Relaxed structures: R-3 TiNb3O6(10-11) on Fd-3m La2Zr2O7(110)

2 cells of TiNb3O6(10-11) on 1 of La2Zr2O7(110), with [1-210] along [1-10]; the film is strained by +1.5% and −3.5% in the plane and +0.9% along its normal. The learned potential PET-MAD placed the film on the substrate, for up to three pairs of terminations. DFT then relaxed up to 6 Å on each side of the interface, with the rest of the substrate held and the rest of the film rigid, and the same atoms of each slab alone.

The strained slab of R-3 TiNb3O6(10-11) alone (48 Nb, 96 O and 16 Ti atoms), relaxed in r2SCAN+rVV10:
160
Lattice="7.6252 0 0 0 10.7837 0 0 0 38.4" pbc="T T F"
O 2.472 2.81 7.253
O 6.285 8.201 7.253
O 6.815 5.207 7.716
O 3.003 10.599 7.716
Nb 1.528 1.285 7.989
Nb 5.34 6.677 7.989
O 7.473 2.407 8.219
O 3.66 7.799 8.219
Ti 6.05 3.569 8.407
Ti 2.237 8.961 8.407
O 4.437 4.826 8.615
O 0.624 10.218 8.615
O 4.828 2.17 8.778
O 1.016 7.562 8.778
Nb 3.054 3.232 9.057
Nb 6.867 8.624 9.058
Nb 3.772 0.588 9.502
Nb 7.585 5.98 9.502
O 1.572 4.528 9.659
O 5.385 9.92 9.659
O 6.534 4.13 10.138
O 2.722 9.522 10.138
Nb 0.572 2.721 10.205
Nb 4.385 8.112 10.205
Nb 1.193 0.075 10.601
Nb 5.006 5.467 10.601
O 7.098 1.151 10.912
O 3.285 6.543 10.912
O 3.675 3.851 11.145
O 7.488 9.242 11.145
O 4.448 0.849 11.471
O 0.635 6.241 11.471
Ti 2.172 5.18 11.587
Ti 5.985 10.572 11.587
Nb 2.841 2.04 11.689
Nb 6.653 7.431 11.689
O 1.215 3.376 12.057
O 5.028 8.768 12.057
O 1.791 0.388 12.512
O 5.604 5.78 12.512
O 2.52 5.294 13.416
O 6.333 10.686 13.416
O 3.098 2.306 13.882
O 6.91 7.698 13.882
Nb 1.476 3.658 14.237
Nb 5.289 9.05 14.237
Ti 2.141 0.5 14.344
Ti 5.954 5.892 14.344
O 7.466 4.827 14.463
O 3.654 10.218 14.463
O 0.646 1.86 14.823
O 4.459 7.252 14.823
O 4.815 4.554 15.026
O 1.002 9.946 15.026
Nb 6.88 0.243 15.355
Nb 3.067 5.635 15.355
Nb 3.767 2.971 15.733
Nb 7.579 8.363 15.733
O 5.386 1.534 15.88
O 1.574 6.925 15.88
O 2.742 1.17 16.286
O 6.554 6.562 16.286
Nb 0.546 5.12 16.428
Nb 4.358 10.512 16.428
Nb 1.241 2.454 16.809
Nb 5.054 7.846 16.809
O 7.117 3.533 17.139
O 3.304 8.925 17.139
O 7.477 0.839 17.338
O 3.665 6.231 17.338
O 4.461 3.261 17.699
O 0.649 8.653 17.699
Ti 5.981 2.202 17.818
Ti 2.168 7.594 17.818
Nb 2.829 4.435 17.926
Nb 6.642 9.827 17.926
O 5.031 0.389 18.285
O 1.219 5.781 18.285
O 1.791 2.796 18.745
O 5.604 8.188 18.745
O 6.333 2.31 19.65
O 2.52 7.702 19.65
O 3.098 4.714 20.116
O 6.91 10.106 20.116
Nb 5.289 0.674 20.471
Nb 1.476 6.066 20.471
Ti 2.141 2.909 20.578
Ti 5.954 8.3 20.578
O 3.654 1.843 20.697
O 7.466 7.235 20.697
O 0.646 4.268 21.057
O 4.459 9.66 21.057
O 1.002 1.57 21.26
O 4.815 6.962 21.26
Nb 6.88 2.651 21.589
Nb 3.067 8.043 21.589
Nb 3.767 5.379 21.967
Nb 7.579 10.771 21.967
O 5.386 3.942 22.114
O 1.574 9.333 22.114
O 2.742 3.578 22.52
O 6.554 8.97 22.52
Nb 4.358 2.136 22.662
Nb 0.546 7.528 22.662
Nb 1.241 4.862 23.043
Nb 5.054 10.254 23.043
O 3.304 0.549 23.373
O 7.117 5.941 23.373
O 7.477 3.247 23.572
O 3.665 8.639 23.572
O 0.649 0.277 23.933
O 4.461 5.669 23.933
Ti 5.981 4.61 24.052
Ti 2.168 10.002 24.052
Nb 6.642 1.452 24.16
Nb 2.829 6.843 24.16
O 5.031 2.797 24.519
O 1.219 8.189 24.519
O 1.791 5.204 24.98
O 5.604 10.596 24.98
O 6.333 4.718 25.884
O 2.52 10.11 25.884
O 6.909 1.735 26.339
O 3.097 7.127 26.339
Nb 5.286 3.066 26.718
Nb 1.473 8.458 26.718
Ti 2.149 5.326 26.805
Ti 5.962 10.717 26.805
O 3.678 4.263 26.946
O 7.49 9.655 26.946
O 4.466 1.264 27.289
O 0.654 6.655 27.289
O 1.048 3.964 27.49
O 4.86 9.356 27.49
Nb 6.932 5.009 27.807
Nb 3.119 10.401 27.807
O 1.575 0.947 28.248
Nb 7.565 2.404 28.181
O 5.388 6.338 28.248
Nb 3.753 7.796 28.181
O 6.573 0.593 28.758
O 2.76 5.984 28.758
Nb 4.367 4.5 28.907
Nb 0.555 9.892 28.907
Nb 5.094 1.854 29.368
Nb 1.281 7.246 29.368
O 3.325 2.9 29.631
O 7.138 8.292 29.631
O 3.717 0.267 29.81
O 7.529 5.658 29.81
Ti 2.061 1.499 29.979
Ti 5.874 6.891 29.979
O 0.695 2.729 30.17
O 4.508 8.121 30.17
Nb 6.617 3.834 30.405
Nb 2.804 9.226 30.405
O 5.126 5.294 30.72
O 1.313 10.686 30.72
O 5.703 2.301 31.156
O 1.89 7.693 31.156
